Relaxed structures: Cmcm Ta3N5(001) on Fm-3m NaCl(100)

4 cells of Ta3N5(001) on 5 of NaCl(100), with [100] along [011]; the film is strained by +1.3% and −4.2% in the plane and +1.0% along its normal. The learned potential PET-MAD placed the film on the substrate, for up to three pairs of terminations. DFT then relaxed up to 6 Å on each side of the interface, with the rest of the substrate held and the rest of the film rigid, and the same atoms of each slab alone.

The interface (35 Cl, 100 N, 35 Na and 60 Ta atoms), relaxed in r2SCAN+rVV10:
230
Lattice="3.9255 0 0 0 19.6273 0 0 0 57.6" pbc="T T F"
Cl 1.966 1.96 6.834
Cl 1.966 5.886 6.834
Cl 1.966 9.811 6.834
Cl 1.966 13.737 6.834
Cl 1.966 17.662 6.834
Na 0.003 -0.001 6.94
Na 0.003 3.924 6.94
Na 0.003 7.85 6.94
Na 0.003 11.775 6.94
Na 0.003 15.701 6.94
Na 1.974 1.968 9.648
Na 1.974 5.893 9.648
Na 1.974 9.819 9.648
Na 1.974 13.744 9.648
Na 1.974 17.669 9.648
Cl 0.003 -0.001 9.679
Cl 0.003 3.925 9.679
Cl 0.003 7.85 9.679
Cl 0.003 11.776 9.679
Cl 0.003 15.701 9.679
Na 0 0 12.446
Cl 1.963 1.963 12.446
Na 0 3.925 12.446
Cl 1.963 5.888 12.446
Na 0 7.851 12.446
Cl 1.963 9.814 12.446
Na 0 11.776 12.446
Cl 1.963 13.739 12.446
Na 0 15.702 12.446
Cl 1.963 17.665 12.446
Cl 0 0 15.222
Na 1.963 1.963 15.222
Cl 0 3.925 15.222
Na 1.963 5.888 15.222
Cl 0 7.851 15.222
Na 1.963 9.814 15.222
Cl 0 11.776 15.222
Na 1.963 13.739 15.222
Cl 0 15.702 15.222
Na 1.963 17.665 15.222
Na 0 0 17.998
Cl 1.963 1.963 17.998
Na 0 3.925 17.998
Cl 1.963 5.888 17.998
Na 0 7.851 17.998
Cl 1.963 9.814 17.998
Na 0 11.776 17.998
Cl 1.963 13.739 17.998
Na 0 15.702 17.998
Cl 1.963 17.665 17.998
Na 1.999 1.914 20.744
Cl 0.039 3.898 20.712
Na 1.971 5.862 20.684
Cl 3.912 7.838 20.706
Cl 0.011 0.019 20.815
Na 1.974 9.78 20.788
Na 1.988 13.752 20.814
Na 1.954 17.687 20.833
Cl 0.06 11.718 20.899
Cl 3.916 15.698 20.861
Na 0.18 4.127 23.393
Cl 1.933 5.859 23.391
Na 3.705 7.633 23.383
Cl 2.381 2.274 23.621
Cl 1.701 9.37 23.725
Cl 2.554 13.45 23.666
Cl 0.996 17.782 23.77
Na 0.521 11.63 23.854
Na 2.984 15.961 24.426
Na 0.412 0.802 24.504
N 3.037 7.704 26.131
N 0.728 2.775 26.159
N 0.79 12.578 26.151
Ta 2.706 3.262 26.304
Ta 1.052 8.245 26.271
Ta 2.766 13.114 26.275
N 2.913 17.508 26.257
Ta 0.953 17.981 26.342
N 0.929 0.129 26.714
N 2.775 5.018 26.727
N 2.8 14.871 26.711
N 0.977 9.952 26.825
Ta 2.957 6.537 27.919
Ta 0.791 1.618 27.999
N 2.756 2.298 28.039
N 1.001 7.228 28.006
Ta 0.837 11.471 27.996
N 2.795 12.156 28.043
Ta 2.885 16.334 28.021
N 0.923 16.996 28.091
N 0.846 0.201 29.418
N 2.894 5.116 29.418
N 0.872 10.028 29.438
N 2.864 14.918 29.434
N 2.893 7.701 29.845
N 0.854 2.799 29.851
N 0.867 12.624 29.875
N 2.86 17.529 29.88
Ta 2.823 3.318 30.049
Ta 0.922 8.201 30.035
Ta 2.831 13.097 30.058
Ta 0.895 18.012 30.06
Ta 0.889 1.081 31.273
Ta 2.852 5.988 31.273
Ta 0.889 10.894 31.273
Ta 2.852 15.801 31.273
N 2.851 1.58 31.417
N 0.888 6.487 31.417
N 2.851 11.394 31.417
N 0.888 16.301 31.417
N 2.847 4.177 31.888
N 0.885 9.084 31.888
N 2.847 13.991 31.888
N 0.885 18.898 31.888
N 0.888 2.063 33.241
Ta 2.853 2.679 33.244
N 2.851 6.969 33.241
Ta 0.89 7.585 33.244
N 0.888 11.876 33.241
Ta 2.853 12.492 33.244
N 2.851 16.783 33.241
Ta 0.89 17.399 33.244
N 2.85 4.18 34.595
N 0.888 9.087 34.595
N 2.85 13.993 34.595
N 0.888 18.9 34.595
N 2.85 1.581 35.064
N 0.888 6.487 35.064
N 2.85 11.394 35.064
N 0.888 16.301 35.064
Ta 0.889 1.08 35.206
Ta 2.852 5.986 35.206
Ta 0.889 10.893 35.206
Ta 2.852 15.8 35.206
Ta 2.848 3.309 36.468
Ta 0.886 8.216 36.468
Ta 2.848 13.123 36.468
Ta 0.886 18.029 36.468
N 0.887 2.81 36.605
N 2.85 7.717 36.605
N 0.887 12.624 36.605
N 2.85 17.531 36.605
N 0.89 0.213 37.075
N 2.853 5.12 37.075
N 0.89 10.027 37.075
N 2.853 14.933 37.075
Ta 0.886 1.711 38.426
N 2.85 2.325 38.428
Ta 2.849 6.618 38.426
N 0.887 7.232 38.428
Ta 0.886 11.524 38.426
N 2.85 12.139 38.428
Ta 2.849 16.431 38.426
N 0.887 17.045 38.428
N 0.887 0.21 39.78
N 2.85 5.117 39.78
N 0.887 10.023 39.78
N 2.85 14.93 39.78
N 0.887 2.808 40.255
N 2.85 7.715 40.255
N 0.887 12.622 40.255
N 2.85 17.529 40.255
Ta 2.849 3.31 40.394
Ta 0.886 8.216 40.394
Ta 2.849 13.123 40.394
Ta 0.886 18.03 40.394
Ta 0.889 1.081 41.648
Ta 2.852 5.988 41.648
Ta 0.889 10.894 41.648
Ta 2.852 15.801 41.648
N 2.851 1.58 41.792
N 0.888 6.487 41.792
N 2.851 11.394 41.792
N 0.888 16.301 41.792
N 2.847 4.177 42.263
N 0.885 9.084 42.263
N 2.847 13.991 42.263
N 0.885 18.898 42.263
N 0.888 2.063 43.616
Ta 2.853 2.679 43.618
N 2.851 6.969 43.616
Ta 0.89 7.585 43.618
N 0.888 11.876 43.616
Ta 2.853 12.492 43.618
N 2.851 16.783 43.616
Ta 0.89 17.399 43.618
N 2.85 4.18 44.97
N 0.888 9.087 44.97
N 2.85 13.993 44.97
N 0.888 18.9 44.97
N 2.85 1.581 45.438
N 0.888 6.487 45.438
N 2.85 11.394 45.438
N 0.888 16.301 45.438
Ta 0.889 1.08 45.581
Ta 2.852 5.986 45.581
Ta 0.889 10.893 45.581
Ta 2.852 15.8 45.581
Ta 2.851 3.303 46.823
Ta 0.888 8.21 46.823
Ta 2.851 13.117 46.823
Ta 0.888 18.024 46.823
N 0.886 2.789 47.005
N 2.849 7.696 47.005
N 0.886 12.603 47.005
N 2.849 17.51 47.005
N 0.89 0.206 47.426
N 2.853 5.113 47.426
N 0.89 10.02 47.426
N 2.853 14.927 47.426
N 2.851 2.277 48.831
N 0.888 7.184 48.831
N 2.851 12.091 48.831
N 0.888 16.998 48.831
Ta 0.888 1.601 48.92
Ta 2.85 6.508 48.92
Ta 0.888 11.415 48.92
Ta 2.85 16.321 48.92
N 0.887 0.067 50.058
N 2.85 4.974 50.058
N 0.887 9.88 50.058
N 2.85 14.787 50.058
Ta 2.85 3.235 50.548
Ta 0.887 8.142 50.548
Ta 2.85 13.049 50.548
Ta 0.887 17.956 50.548
N 0.886 2.756 50.788
N 2.848 7.663 50.788
N 0.886 12.57 50.788
N 2.848 17.477 50.788

The strained slab of Cmcm Ta3N5(001) alone (100 N and 60 Ta atoms), relaxed in r2SCAN+rVV10:
160
Lattice="3.9255 0 0 0 19.6273 0 0 0 38.4" pbc="T T F"
N 0.904 2.741 6.883
N 2.867 7.649 6.883
N 0.904 12.555 6.883
N 2.867 17.462 6.883
Ta 2.867 3.215 7.08
Ta 0.904 8.122 7.08
Ta 2.867 13.029 7.08
Ta 0.904 17.936 7.08
N 0.904 0.065 7.532
N 2.867 4.971 7.532
N 0.904 9.878 7.532
N 2.867 14.785 7.532
Ta 0.904 1.556 8.729
Ta 2.867 6.463 8.729
Ta 0.904 11.37 8.729
Ta 2.867 16.276 8.729
N 2.867 2.265 8.794
N 0.904 7.172 8.794
N 2.867 12.079 8.794
N 0.904 16.986 8.794
N 0.906 0.175 10.204
N 2.869 5.082 10.204
N 0.906 9.989 10.204
N 2.869 14.896 10.204
N 0.904 2.775 10.628
N 2.867 7.681 10.628
N 0.904 12.588 10.628
N 2.867 17.495 10.628
Ta 2.867 3.262 10.826
Ta 0.904 8.169 10.826
Ta 2.867 13.076 10.826
Ta 0.904 17.983 10.826
Ta 0.906 1.053 12.045
Ta 2.869 5.96 12.045
Ta 0.906 10.867 12.045
Ta 2.869 15.774 12.045
N 2.867 1.553 12.189
N 0.905 6.46 12.189
N 2.867 11.367 12.189
N 0.905 16.273 12.189
N 2.864 4.15 12.66
N 0.901 9.056 12.66
N 2.864 13.963 12.66
N 0.901 18.87 12.66
N 0.905 2.035 14.013
Ta 2.87 2.651 14.015
N 2.868 6.942 14.013
Ta 0.907 7.558 14.015
N 0.905 11.849 14.013
Ta 2.87 12.465 14.015
N 2.868 16.756 14.013
Ta 0.907 17.372 14.015
N 2.867 4.152 15.367
N 0.905 9.059 15.367
N 2.867 13.966 15.367
N 0.905 18.873 15.367
N 2.867 1.553 15.835
N 0.905 6.46 15.835
N 2.867 11.367 15.835
N 0.905 16.274 15.835
Ta 0.906 1.052 15.978
Ta 2.869 5.959 15.978
Ta 0.906 10.866 15.978
Ta 2.869 15.773 15.978
Ta 2.865 3.281 17.24
Ta 0.903 8.188 17.24
Ta 2.865 13.095 17.24
Ta 0.903 18.002 17.24
N 0.904 2.783 17.376
N 2.867 7.69 17.376
N 0.904 12.597 17.376
N 2.867 17.503 17.376
N 0.907 0.186 17.847
N 2.869 5.092 17.847
N 0.907 9.999 17.847
N 2.869 14.906 17.847
Ta 0.903 1.683 19.198
N 2.866 2.298 19.2
Ta 2.865 6.59 19.198
N 0.904 7.204 19.2
Ta 0.903 11.497 19.198
N 2.866 12.111 19.2
Ta 2.865 16.404 19.198
N 0.904 17.018 19.2
N 0.904 0.182 20.552
N 2.867 5.089 20.552
N 0.904 9.996 20.552
N 2.867 14.903 20.552
N 0.904 2.781 21.027
N 2.867 7.688 21.027
N 0.904 12.595 21.027
N 2.867 17.502 21.027
Ta 2.866 3.282 21.165
Ta 0.903 8.189 21.165
Ta 2.866 13.096 21.165
Ta 0.903 18.003 21.165
Ta 0.906 1.053 22.42
Ta 2.869 5.96 22.42
Ta 0.906 10.867 22.42
Ta 2.869 15.774 22.42
N 2.867 1.553 22.564
N 0.905 6.46 22.564
N 2.867 11.367 22.564
N 0.905 16.273 22.564
N 2.864 4.15 23.035
N 0.901 9.056 23.035
N 2.864 13.963 23.035
N 0.901 18.87 23.035
N 0.905 2.035 24.388
Ta 2.87 2.651 24.39
N 2.868 6.942 24.388
Ta 0.907 7.558 24.39
N 0.905 11.849 24.388
Ta 2.87 12.465 24.39
N 2.868 16.756 24.388
Ta 0.907 17.372 24.39
N 2.867 4.152 25.742
N 0.905 9.059 25.742
N 2.867 13.966 25.742
N 0.905 18.873 25.742
N 2.867 1.553 26.21
N 0.905 6.46 26.21
N 2.867 11.367 26.21
N 0.905 16.274 26.21
Ta 0.906 1.052 26.353
Ta 2.869 5.959 26.353
Ta 0.906 10.866 26.353
Ta 2.869 15.773 26.353
Ta 2.868 3.276 27.595
Ta 0.905 8.183 27.595
Ta 2.868 13.09 27.595
Ta 0.905 17.996 27.595
N 0.903 2.762 27.777
N 2.866 7.669 27.777
N 0.903 12.575 27.777
N 2.866 17.482 27.777
N 0.907 0.179 28.198
N 2.869 5.085 28.198
N 0.907 9.992 28.198
N 2.869 14.899 28.198
N 2.867 2.25 29.603
N 0.905 7.157 29.603
N 2.867 12.063 29.603
N 0.905 16.97 29.603
Ta 0.904 1.573 29.691
Ta 2.867 6.48 29.691
Ta 0.904 11.387 29.691
Ta 2.867 16.294 29.691
N 0.904 0.039 30.83
N 2.867 4.946 30.83
N 0.904 9.853 30.83
N 2.867 14.76 30.83
Ta 2.867 3.208 31.32
Ta 0.904 8.115 31.32
Ta 2.867 13.021 31.32
Ta 0.904 17.928 31.32
N 0.903 2.729 31.56
N 2.865 7.636 31.56
N 0.903 12.543 31.56
N 2.865 17.45 31.56
